Relaxed structures: InAs0.1875Sb0.8125/InSb on InP0.125Sb0.875(001)

Each layer is strained to the substrate's lattice, and an alloy is one quasirandom cell.

Bulk InAs0.1875Sb0.8125, strained in its (001) plane (InAs0.1875Sb0.8125), relaxed in r2SCAN+rVV10:
{"group": "C2", "cell": {"a": 12.894, "b": 12.894, "c": 12.876, "beta": 90.0}, "sites": [["As", "2a", 0, 0.2454, 0], ["As", "4c", 0.0004, 0.0023, 0.7525], ["In", "4c", 0.1153, 0.1249, 0.8754], ["In", "4c", 0.1196, 0.1198, 0.3683], ["In", "4c", 0.12, 0.8808, 0.1313], ["In", "4c", 0.1204, 0.8813, 0.6334], ["In", "4c", 0.1206, 0.368, 0.1165], ["In", "4c", 0.126, 0.6256, 0.8771], ["In", "4c", 0.1261, 0.3741, 0.6229], ["In", "4c", 0.1266, 0.6254, 0.3751], ["Sb", "2a", 0, 0.7541, 0], ["Sb", "2b", 0, 0.2461, 0.5], ["Sb", "2b", 0, 0.7541, 0.5], ["Sb", "4c", 0.0004, 0.4978, 0.2478], ["Sb", "4c", 0.2459, 0.0002, 0.5001], ["Sb", "4c", 0.2467, 0.9995, 0.9995], ["Sb", "4c", 0.2483, 0.2502, 0.2483], ["Sb", "4c", 0.2483, 0.2501, 0.7525]]}

A superlattice of the two layers (5 As, 48 In and 43 Sb atoms), relaxed in r2SCAN:
96
Lattice="9.1174 0 0 0 9.1174 0 0 0 39.1553" pbc="T T T"
In 0.099 0.003 0.849
In 4.569 4.528 0.823
In 9.105 4.559 0.772
In 4.453 0.031 0.895
As 2.254 0.03 2.426
Sb 6.857 0.025 2.412
Sb 2.256 4.54 2.42
Sb 6.86 4.531 2.473
In 2.269 6.936 3.923
In 2.189 2.194 4.019
In 6.842 6.869 4.045
In 6.949 2.243 4.14
As 0.047 2.235 5.638
Sb 4.531 2.243 5.621
Sb 0.037 6.866 5.632
Sb 4.517 6.879 5.622
In 0.022 4.457 7.134
In 0.091 0.083 7.24
In 4.543 4.558 7.21
In 4.457 0.007 7.321
As 2.256 0.017 8.821
Sb 6.851 0.015 8.822
Sb 2.263 4.547 8.831
Sb 6.858 4.544 8.826
In 2.277 2.181 10.376
In 2.265 6.941 10.358
In 6.836 2.262 10.494
In 6.848 6.857 10.47
Sb 0.039 2.241 12.078
Sb 4.516 2.241 12.078
Sb 0.038 6.883 12.076
Sb 4.519 6.879 12.081
In 4.526 4.546 13.681
In 0.033 4.563 13.655
In 0.093 0.002 13.786
In 4.459 0.018 13.806
As 2.261 0.026 15.347
Sb 6.85 0.018 15.34
Sb 2.264 4.546 15.349
Sb 6.854 4.534 15.29
In 2.189 2.19 16.939
In 6.838 6.824 16.922
In 2.274 6.942 16.853
In 6.945 2.285 17.006
As 0.024 2.263 18.526
Sb 4.549 2.262 18.521
Sb 0.017 6.85 18.532
Sb 4.538 6.854 18.534
In 9.115 0.098 20.094
In 0.029 4.456 20.064
In 4.565 0.007 20.192
In 4.532 4.55 20.153
Sb 6.862 4.536 21.742
Sb 2.255 0.02 21.791
Sb 6.866 0.02 21.796
Sb 2.256 4.534 21.795
In 6.841 2.293 23.45
In 2.253 6.838 23.421
In 6.867 6.823 23.404
In 2.278 2.275 23.468
Sb 4.564 6.834 25.048
Sb 4.564 2.282 25.105
Sb 9.114 2.282 25.113
Sb 9.114 6.833 25.102
In 4.56 4.573 26.739
In 4.562 9.102 26.735
In 0.001 4.56 26.761
In 9.116 9.114 26.756
Sb 2.285 4.562 28.404
Sb 6.834 4.562 28.404
Sb 2.285 9.113 28.404
Sb 6.834 9.113 28.404
In 2.282 2.281 30.059
In 6.837 2.279 30.055
In 2.28 6.835 30.064
In 6.838 6.837 30.06
Sb 4.563 2.284 31.714
Sb 9.115 2.283 31.717
Sb 4.563 6.833 31.714
Sb 9.114 6.833 31.715
In 4.574 4.559 33.376
In 9.103 4.562 33.383
In 0.002 9.113 33.365
In 4.557 9.116 33.357
Sb 2.284 4.565 35.011
Sb 2.284 9.111 35.015
Sb 6.833 9.111 35.011
Sb 6.834 4.564 35.067
In 2.28 2.284 36.651
In 6.836 2.25 36.688
In 2.297 6.833 36.676
In 6.821 6.867 36.711
Sb 0.016 2.26 38.315
Sb 4.54 2.259 38.323
Sb 0.017 6.861 38.321
Sb 4.542 6.857 38.384
